Relaxed surfaces of Pt3Te8 (R-3)

Miller indices refer to the conventional cell with roughly a = 9.5 Å, c = 10.9 Å. A slab's termination, or an adsorbate's site, needn't be the most stable one. Unless it was free, the lattice is the bulk crystal's, which may come from another functional.

A (10-10) slab with Pt2Te32 beyond the crystal's formula (Pt20Te80), relaxed in r2SCAN+rVV10:
100
Lattice="10.8641 0 0 0 18.7615 0 0 0 26.5684" pbc="T T F"
Te 7.292 0.547 6.745
Te 4.383 17.411 6.985
Te 4.591 8.411 7.189
Te 6.549 10.391 7.203
Te 9.486 1.946 7.643
Te 2.935 0.762 7.937
Te 5.024 14.1 7.88
Te 7.749 16.821 7.921
Te 2.302 4.484 8.041
Te 3.127 10.955 8.006
Te 10.25 11.79 7.951
Te 2.193 13.756 7.988
Te 5.016 4.784 8.135
Te 7.877 7.385 8.185
Te 0.889 17.612 8.619
Te 0.976 8.234 8.812
Pt 5.426 11.747 9.226
Pt 5.447 16.399 9.252
Pt 5.462 7.121 9.361
Te 8.143 3.517 9.694
Te 10.252 5.966 9.739
Te 7.828 12.9 9.851
Te 10.287 15.26 9.911
Te 8.718 9.276 10.524
Te 0.483 11.681 10.478
Te 2.95 16.477 10.473
Te 5.836 18.75 10.496
Te 8.696 18.68 10.546
Te 0.668 2.317 10.556
Pt 1.851 4.676 10.648
Te 2.985 7.12 10.603
Pt 1.761 14.042 10.602
Te 5.811 9.423 10.701
Te 4.272 3.397 11.01
Te 4.189 12.932 11.305
Te 6.665 15.197 11.327
Te 6.647 5.81 11.4
Pt 9.127 2.283 11.874
Pt 9.054 11.68 11.927
Pt 9.054 7.046 11.968
Pt 9.056 16.423 12
Te 3.03 1.203 12.498
Te 3.077 10.535 12.532
Te 0.602 8.22 12.592
Te 0.589 17.598 12.584
Te 6.609 2.388 13.03
Te 6.674 11.772 13.233
Pt 5.427 18.745 13.198
Te 1.436 4.712 13.305
Te 9.428 4.669 13.263
Te 1.464 14.07 13.269
Te 9.4 14.073 13.299
Te 4.19 16.37 13.335
Pt 5.437 9.397 13.37
Te 4.255 6.992 13.538
Te 10.262 1.16 13.977
Te 10.275 10.545 13.985
Te 7.787 17.607 14.037
Te 7.834 8.178 14.07
Pt 1.81 2.335 14.6
Pt 1.808 11.72 14.569
Pt 1.81 16.462 14.641
Pt 1.737 7.098 14.694
Te 4.217 3.571 15.169
Te 4.199 12.945 15.242
Te 6.675 15.21 15.263
Te 6.592 5.984 15.559
Pt 9.013 4.705 15.921
Te 5.053 18.719 15.867
Te 2.146 0.105 16.045
Te 7.879 2.261 15.966
Te 10.196 7.064 16.012
Te 2.168 9.462 16.023
Pt 9.104 14.1 15.966
Te 5.028 9.392 16.073
Te 7.914 11.666 16.095
Te 10.381 16.461 16.09
Te 0.577 12.882 16.657
Te 3.036 15.243 16.718
Te 0.612 3.414 16.829
Te 2.721 5.864 16.874
Pt 5.402 2.26 17.208
Pt 5.417 11.743 17.316
Pt 5.438 16.396 17.342
Te 9.888 1.147 17.756
Te 9.975 10.53 17.95
Te 2.987 1.995 18.384
Te 5.848 4.597 18.434
Te 8.562 4.897 18.528
Te 7.929 8.619 18.631
Te 3.115 11.321 18.647
Te 8.671 14.386 18.581
Te 0.614 16.353 18.617
Te 7.737 17.187 18.562
Te 5.84 14.042 18.689
Te 1.378 7.435 18.925
Te 6.273 0.969 19.379
Te 4.315 17.752 19.366
Te 6.481 10.731 19.583
Te 3.572 8.833 19.824

A (10-10) slab with Pt2Te34 beyond the crystal's formula (Pt20Te82), relaxed in r2SCAN+rVV10:
102
Lattice="10.8641 0 0 0 18.7615 0 0 0 29.0993" pbc="T T F"
Te 4.718 6.075 6.831
Te 4.54 3.344 7.033
Te 1.187 8.12 8.182
Te 2.716 0.814 8.38
Te 0.438 17.72 8.638
Te 10.329 10.058 9.021
Te 6.351 2.495 9.052
Te 1.402 4.679 9.11
Te 6.559 11.747 9.205
Te 9.475 13.872 9.175
Te 3.932 17.111 9.228
Te 10.275 1.645 9.344
Te 9.461 4.494 9.282
Te 4.341 7.23 9.279
Te 1.326 14.178 9.434
Te 8.319 8.233 9.783
Te 8.344 17.623 10.02
Pt 1.831 2.307 10.462
Pt 1.903 6.942 10.483
Pt 1.731 16.525 10.649
Te 4.518 13.049 11.015
Te 6.685 15.376 11.018
Te 4.276 3.448 11.077
Te 6.646 5.85 11.152
Te 10.236 7.103 11.709
Te 2.257 9.335 11.712
Te 7.788 11.641 11.664
Te 5.043 9.262 11.833
Pt 8.965 14.012 11.815
Te 7.824 2.293 11.869
Pt 9.063 4.675 11.897
Te 5.068 18.756 11.858
Te 2.116 0.058 11.991
Te 10.187 16.439 11.989
Te 0.496 12.754 12.132
Te 0.653 3.522 12.554
Te 3.008 5.766 12.633
Te 3.077 15.221 12.592
Pt 5.513 11.703 13.114
Pt 5.445 2.292 13.241
Pt 5.445 16.474 13.198
Pt 5.423 7.003 13.262
Te 10.3 1.1 13.81
Te 7.831 8.185 13.769
Te 10.345 10.598 13.819
Te 7.829 17.619 13.889
Te 3.044 11.813 14.289
Pt 1.83 9.377 14.434
Te 3.023 2.388 14.517
Te 8.7 4.715 14.541
Te 8.685 14.035 14.534
Te 5.785 4.666 14.558
Te 0.599 6.992 14.582
Te 5.8 14.107 14.565
Pt 1.791 0.003 14.665
Te 0.577 16.329 14.81
Te 6.656 10.524 15.21
Te 6.654 1.196 15.33
Te 4.186 8.281 15.289
Te 4.14 17.545 15.281
Pt 9.063 2.377 15.837
Pt 9.041 7.089 15.858
Pt 9.04 11.668 15.901
Pt 8.973 16.44 15.985
Te 0.614 3.615 16.466
Te 2.968 5.859 16.545
Te 0.544 12.921 16.507
Te 3.125 15.388 16.967
Te 1.505 9.323 17.108
Te 4.299 11.703 17.11
Pt 5.422 4.706 17.203
Te 6.661 7.088 17.23
Te 9.417 9.386 17.241
Te 9.443 0.119 17.266
Pt 5.521 14.131 17.284
Te 1.365 0.045 17.388
Te 4.25 2.277 17.39
Te 6.697 16.501 17.435
Te 7.839 3.531 17.947
Te 10.209 5.933 18.022
Te 7.801 12.766 18.082
Te 9.968 15.093 18.085
Pt 1.89 11.617 18.45
Pt 1.719 2.439 18.617
Pt 1.79 7.074 18.638
Te 6.142 10.519 19.08
Te 6.166 1.148 19.316
Te 2.295 13.964 19.665
Te 10.145 2.151 19.82
Te 5.024 4.887 19.818
Te 4.211 7.735 19.755
Te 10.554 11.031 19.871
Te 5.011 14.27 19.924
Te 7.926 16.396 19.894
Te 2.219 4.702 19.989
Te 8.135 6.885 20.048
Te 4.156 18.084 20.078
Te 3.184 10.422 20.461
Te 0.905 8.567 20.72
Te 2.435 1.26 20.918
Te 9.945 6.037 22.067
Te 9.768 3.306 22.268

A (10-10) slab with Pt2Te20 beyond the crystal's formula (Pt8Te36), relaxed in r2SCAN+rVV10:
44
Lattice="9.3808 0 0 0 10.8641 0 0 0 27.8677" pbc="T T F"
Te 5.275 7.772 7.964
Te 1.221 8.221 7.96
Te 2.984 6.202 8.651
Te 6.119 4.194 9.074
Te 6.448 1.533 9.822
Te 9.221 4.954 9.862
Te 2.245 10.052 9.874
Te 0.32 2.116 10.061
Te 3.04 3.071 10.132
Te 6.935 7.847 10.08
Pt 2.236 5.462 11.168
Pt 7.038 5.427 11.301
Te 1.18 7.936 11.802
Te 8.168 10.373 11.886
Te 4.651 5.882 12.493
Te 4.753 8.756 12.541
Te 6.969 3.01 12.596
Te 2.403 0.559 12.652
Pt 0.027 1.815 12.698
Te 1.133 4.265 13.308
Te 8.236 6.637 13.368
Pt 2.345 9.053 13.934
Pt 7.036 9.053 13.934
Te 5.835 0.606 14.5
Te 3.558 2.977 14.56
Pt 4.663 5.428 15.17
Te 2.287 6.684 15.216
Te 7.102 4.233 15.271
Te 9.318 9.35 15.327
Te 0.039 1.361 15.374
Te 5.903 7.734 15.982
Te 3.51 10.17 16.066
Pt 7.034 1.816 16.567
Pt 2.454 1.781 16.699
Te 1.651 4.172 17.736
Te 4.37 5.126 17.807
Te 7.136 10.26 17.787
Te 4.85 2.289 18.006
Te 7.623 5.71 18.046
Te 2.445 8.055 17.994
Te 7.952 3.049 18.794
Te 1.707 1.041 19.216
Te 3.47 9.886 19.907
Te 8.796 10.335 19.903

A (10-10) slab with Te30 beyond the crystal's formula (Pt18Te78), relaxed in r2SCAN+rVV10:
96
Lattice="10.8641 0 0 0 18.7615 0 0 0 26.5684" pbc="T T F"
Te 7.571 0.337 6.533
Te 4.643 8.462 7.07
Te 6.565 10.476 7.126
Te 4.245 17.643 7.243
Te 9.36 2.035 7.749
Te 7.712 16.691 7.846
Te 10.275 11.87 7.936
Te 5.025 14.191 7.889
Te 4.733 4.966 8.011
Te 3.129 11.03 7.97
Te 2.154 13.747 8.01
Te 1.556 17.279 7.968
Te 7.911 7.508 8.08
Te 0.917 7.981 8.607
Te 2.683 1.159 8.829
Pt 5.434 11.8 9.187
Pt 5.477 7.201 9.273
Pt 5.452 16.45 9.323
Te 9.916 5.959 9.483
Te 7.881 3.331 9.781
Te 7.841 12.963 9.85
Te 10.355 15.392 9.964
Te 3.796 3.58 10.202
Te 0.846 2.85 10.399
Te 2.96 7.266 10.5
Te 8.718 9.342 10.496
Te 0.469 11.688 10.467
Te 5.869 0.03 10.578
Te 5.838 9.482 10.611
Pt 1.766 14.039 10.631
Te 3.008 16.449 10.577
Te 8.721 18.748 10.672
Te 4.156 12.896 11.29
Te 6.692 15.215 11.345
Te 6.528 5.897 11.352
Pt 8.973 7.014 11.838
Pt 9.157 2.338 11.888
Pt 9.059 11.69 11.937
Pt 9.056 16.47 12.068
Te 0.561 8.082 12.532
Te 3.112 10.49 12.494
Te 3.031 1.236 12.574
Te 0.606 17.696 12.602
Te 9.431 4.676 13.156
Te 6.447 2.444 13.259
Te 4.417 6.937 13.309
Pt 5.512 9.404 13.305
Te 6.715 11.8 13.281
Te 1.442 14.047 13.285
Te 9.422 14.096 13.284
Te 4.149 16.342 13.288
Pt 5.352 18.738 13.263
Te 1.433 4.705 13.412
Te 10.303 1.299 14.037
Te 7.833 8.145 13.995
Te 10.258 10.447 13.967
Te 7.752 17.652 14.074
Pt 1.808 11.672 14.5
Pt 1.805 16.453 14.631
Pt 1.892 2.367 14.73
Pt 1.707 7.043 14.681
Te 4.336 3.484 15.217
Te 4.172 12.927 15.223
Te 6.708 15.246 15.278
Te 2.143 9.394 15.896
Pt 9.098 14.103 15.938
Te 4.995 9.351 15.99
Te 7.856 11.694 15.991
Te 5.026 18.66 15.957
Te 2.146 0.039 16.072
Te 7.904 2.115 16.069
Te 10.395 16.454 16.102
Te 10.018 6.53 16.169
Te 7.068 5.8 16.366
Te 0.509 12.75 16.604
Te 3.023 15.18 16.718
Te 2.983 6.049 16.788
Te 0.948 3.421 17.085
Pt 5.412 11.693 17.246
Pt 5.387 2.18 17.295
Pt 5.43 16.343 17.381
Te 8.181 8.222 17.74
Te 9.947 1.4 17.961
Te 2.953 1.873 18.489
Te 6.131 4.415 18.557
Te 9.308 10.863 18.6
Te 8.71 14.395 18.559
Te 0.589 16.272 18.632
Te 7.735 17.112 18.599
Te 3.152 11.451 18.723
Te 5.839 13.951 18.679
Te 1.505 7.345 18.819
Te 6.619 10.499 19.325
Te 4.3 17.667 19.442
Te 6.221 0.918 19.499
Te 3.293 9.043 20.035

A (10-10) slab with PtTe30 beyond the crystal's formula (Pt16Te70), relaxed in r2SCAN+rVV10:
86
Lattice="10.8641 0 0 0 18.7615 0 0 0 27.8677" pbc="T T F"
Te 7.452 3.905 7.775
Te 8.418 8.084 7.808
Te 8.211 13.108 7.828
Te 6.326 6.439 8.464
Te 4.488 13.126 9.033
Te 6.724 15.317 9.072
Te 4.01 3.421 9.239
Te 9.324 16.405 9.663
Te 10.123 7.108 9.83
Te 4.946 9.541 9.753
Te 4.88 18.699 9.932
Te 7.728 2.35 9.954
Te 3.198 6.206 9.983
Te 2.191 9.052 9.994
Te 7.875 11.608 10.039
Te 1.292 3.103 10.054
Te 2.121 18.491 10.129
Te 3.19 15.336 10.156
Te 0.974 12.918 10.812
Pt 5.571 7.12 10.995
Pt 5.405 11.795 11.144
Pt 5.357 2.257 11.265
Pt 5.416 16.47 11.337
Te 7.971 8.178 11.711
Te 7.893 17.553 11.839
Te 10.346 1.184 11.878
Te 10.435 10.666 11.876
Te 5.884 4.685 12.421
Te 8.757 4.628 12.525
Te 3.018 11.796 12.467
Te 2.995 2.382 12.623
Te 0.589 6.992 12.635
Pt 1.858 9.349 12.628
Te 8.749 13.999 12.553
Te 5.852 14.121 12.563
Te 0.578 16.381 12.699
Pt 1.777 18.752 12.768
Te 4.349 8.172 13.181
Te 6.613 10.546 13.21
Te 6.617 1.195 13.385
Te 4.174 17.642 13.484
Pt 9.053 2.345 13.934
Pt 9.056 7.063 13.893
Pt 9.053 11.726 13.934
Pt 9.05 16.389 13.975
Te 3.069 5.81 14.384
Te 0.626 3.495 14.483
Te 0.63 12.906 14.658
Te 2.893 15.279 14.687
Pt 5.466 4.7 15.099
Te 4.248 2.309 15.245
Te 6.664 7.071 15.169
Pt 5.385 14.103 15.24
Te 6.654 16.46 15.233
Te 9.35 0.062 15.343
Te 1.391 9.331 15.305
Te 9.358 9.453 15.315
Te 1.359 0.005 15.447
Te 4.225 11.656 15.401
Te 7.761 3.506 15.99
Te 10.214 5.899 16.028
Te 7.671 12.786 15.991
Te 10.136 15.274 16.157
Pt 1.827 6.982 16.531
Pt 1.885 2.434 16.603
Pt 1.838 11.657 16.723
Pt 1.672 16.332 16.873
Te 6.269 10.534 17.056
Te 5.121 4.961 17.739
Te 4.053 8.115 17.711
Te 5.951 1.587 17.814
Te 10.232 11.844 17.829
Te 10.379 2.34 17.913
Te 2.362 4.753 17.936
Te 5.051 14.399 17.874
Te 4.044 17.246 17.884
Te 7.984 16.343 18.038
Te 2.296 13.911 18.115
Te 8.783 7.047 18.204
Te 3.233 1.27 18.628
Te 0.519 8.135 18.795
Te 2.755 10.326 18.835
Te 0.917 17.013 19.404
Te 9.896 10.344 20.04
Te 10.655 0.785 20.093
Te 9.689 15.368 20.06

A (10-10) slab with Te16 beyond the crystal's formula (Pt9Te40), relaxed in r2SCAN+rVV10:
49
Lattice="9.3808 0 0 0 10.8641 0 0 0 26.5684" pbc="T T F"
Te 0.2 6.604 6.345
Te 1.222 4.117 7.232
Te 8.095 3.024 7.877
Te 4.939 2.223 7.977
Te 2.105 7.669 8.006
Te 7.017 10.117 8.012
Te 4.673 4.963 8.163
Te 1.099 1.052 8.674
Pt 2.322 5.362 9.375
Te 5.866 8.017 9.777
Te 3.369 10.395 9.806
Te 7.103 0.526 10.454
Te 0.078 8.625 10.514
Pt 4.727 1.751 10.609
Te 9.341 5.795 10.582
Te 2.297 2.975 10.67
Te 5.968 4.141 11.008
Te 3.588 6.68 11.373
Pt 2.318 9.063 11.939
Pt 7.105 9.095 11.905
Te 1.151 0.563 12.58
Te 8.174 3.118 12.586
Te 6.968 6.654 13.13
Te 4.702 1.435 13.298
Pt 0 5.432 13.284
Te 4.679 9.429 13.27
Te 2.413 4.21 13.438
Te 1.206 7.746 13.982
Te 8.23 10.301 13.988
Pt 7.062 1.801 14.63
Pt 2.276 1.769 14.664
Te 5.793 4.184 15.196
Te 3.413 6.723 15.56
Te 7.084 7.89 15.898
Te 0.04 5.069 15.987
Pt 4.654 9.113 15.959
Te 9.303 2.239 16.054
Te 2.278 10.338 16.114
Te 6.012 0.469 16.763
Te 3.515 2.847 16.792
Pt 7.059 5.502 17.193
Te 8.282 9.812 17.894
Te 4.707 5.901 18.406
Te 2.364 0.747 18.557
Te 7.276 3.195 18.562
Te 4.441 8.641 18.591
Te 1.286 7.84 18.691
Te 8.159 6.747 19.336
Te 9.18 4.26 20.223
